Relaxed structures from a DFT study of the aqueous cleavage of the Ge-O bond of Ge(OH)2F-OSiH3 (a cluster model of SiGe's oxide) by F⁻; 3 further explicit waters

They can include metastable forms and fragments. Learned potentials proposed many of the starting structures.

The reactants' complex (2 F, 1 Ge, 11 H, 6 O and 1 Si atoms, charge -1, singlet), relaxed in B3LYP-D4 in a continuum of water:
21
pbc="F F F"
O -1.672 0.267 0.897
Ge -0.27 -0.777 0.821
O 1.3 -0.104 0.461
F -0.615 -2.024 -0.402
O -0.192 -1.635 2.348
Si 0.966 -2.36 3.284
F 1.507 0.965 -1.79
O -2.031 1.518 -1.409
O -0.515 -0.325 -2.853
O 0.189 3.175 -1.399
H -1.832 0.761 0.032
H 1.379 0.332 -0.462
H 1.796 -1.332 3.955
H 0.253 -3.173 4.295
H 1.835 -3.227 2.452
H -1.336 2.219 -1.376
H -1.631 0.84 -2.005
H -0.598 -1.117 -2.297
H 0.294 0.135 -2.501
H 0.758 2.366 -1.535
H 0.416 3.497 -0.514

The products' complex (2 F, 1 Ge, 11 H, 6 O and 1 Si atoms, charge -1, singlet), relaxed in B3LYP-D4 in a continuum of water:
21
pbc="F F F"
O 1.784 0.339 1.668
Ge 2.107 -0.649 0.183
O 3.748 -0.699 -0.553
F 2.573 -2.109 1.216
O -1.487 -0.209 -1.586
Si -2.852 -0.895 -0.949
F 1.729 0.897 -0.836
O -0.789 1.302 1.971
O -0.658 2.135 -0.664
O 0.758 -1.569 -0.54
H 1.99 -0.191 2.454
H 3.834 0.025 -1.193
H -2.801 -0.901 0.537
H -4.073 -0.164 -1.376
H -2.902 -2.286 -1.453
H 0.118 0.917 1.901
H -1.384 0.536 1.986
H 0.095 -1.005 -0.995
H 0.275 1.847 -0.781
H -1.251 0.72 -1.287
H -0.815 1.959 0.295

An intermediate (2 F, 1 Ge, 11 H, 6 O and 1 Si atoms, charge -1, singlet), relaxed in B3LYP-D4 in a continuum of water:
21
pbc="F F F"
O -1.159 0.358 0.9
Ge 0.155 0.69 -0.29
O 1.264 -0.609 -0.868
F -1.047 0.309 -1.652
O 0.384 2.361 -0.887
Si -0.236 3.132 -2.208
F 1.347 1.024 1.098
O 0.874 -2.827 0.864
O 1.581 -1.054 2.942
O -1.878 -2.319 0.966
H -0.836 0.509 1.803
H 0.935 -0.958 -1.713
H 0.148 2.454 -3.471
H -1.714 3.241 -2.143
H 0.345 4.497 -2.202
H -0.109 -2.775 0.898
H 1.109 -2.126 0.219
H 1.342 -1.765 2.306
H -2.346 -2.542 0.147
H -1.71 -1.349 0.906
H 1.551 -0.251 2.385

An intermediate (2 F, 1 Ge, 11 H, 6 O and 1 Si atoms, charge -1, singlet), relaxed in B3LYP-D4 in a continuum of water:
21
pbc="F F F"
O -2.274 -0.287 1.991
Ge -0.559 -0.003 1.381
O -0.791 1.672 0.609
F -0.022 0.801 2.966
O -0.874 -0.795 -0.254
Si -0.575 -2.31 -0.78
F 0.101 -1.603 2.063
O -0.267 2.078 -1.978
O 1.969 0.584 -1.716
O 1.491 0.203 0.855
H -2.357 0.056 2.893
H -0.504 2.362 1.225
H 0.868 -2.668 -0.713
H -1.34 -3.345 -0.033
H -0.992 -2.38 -2.207
H -0.487 1.983 -1.008
H -0.095 3.022 -2.111
H 1.172 1.137 -1.937
H 1.674 0.293 -0.132
H 1.973 -0.586 1.15
H 1.89 -0.213 -2.263

An intermediate (2 F, 1 Ge, 11 H, 6 O and 1 Si atoms, charge -1, singlet), relaxed in B3LYP-D4 in a continuum of water:
21
pbc="F F F"
O -1.569 -0.853 1.742
Ge -0.029 0.163 1.581
O -0.946 1.459 0.607
F -0.226 1.013 3.203
O 0.211 -0.987 -0.232
Si -0.912 -2.115 -0.757
F 0.941 -1.205 2.402
O -0.08 2.34 -1.761
O 1.521 0.209 -2.137
O 1.544 1 1.127
H -1.41 -1.575 2.368
H -1.894 1.258 0.596
H -0.997 -3.228 0.208
H -2.239 -1.511 -1.005
H -0.381 -2.628 -2.046
H -0.413 2.046 -0.866
H 0.353 3.192 -1.605
H 1.026 1.07 -2.072
H 2.434 0.417 -1.885
H 2.282 0.48 1.475
H 0.784 -0.544 -0.943

A reactant or product on its own (1 F, 1 Ge, 5 H, 3 O and 1 Si atoms, singlet), relaxed in B3LYP-D4 in a continuum of water:
11
pbc="F F F"
O -0.633 0.822 -1.717
Ge 0.634 -0.098 -0.923
O 2.183 0.728 -1.031
F 0.801 -1.667 -1.704
O 0.139 -0.452 0.711
Si -1.137 -0.211 1.744
H -0.406 1.087 -2.625
H 2.908 0.235 -0.61
H -2.384 -0.746 1.149
H -0.81 -0.936 2.991
H -1.296 1.237 2.016
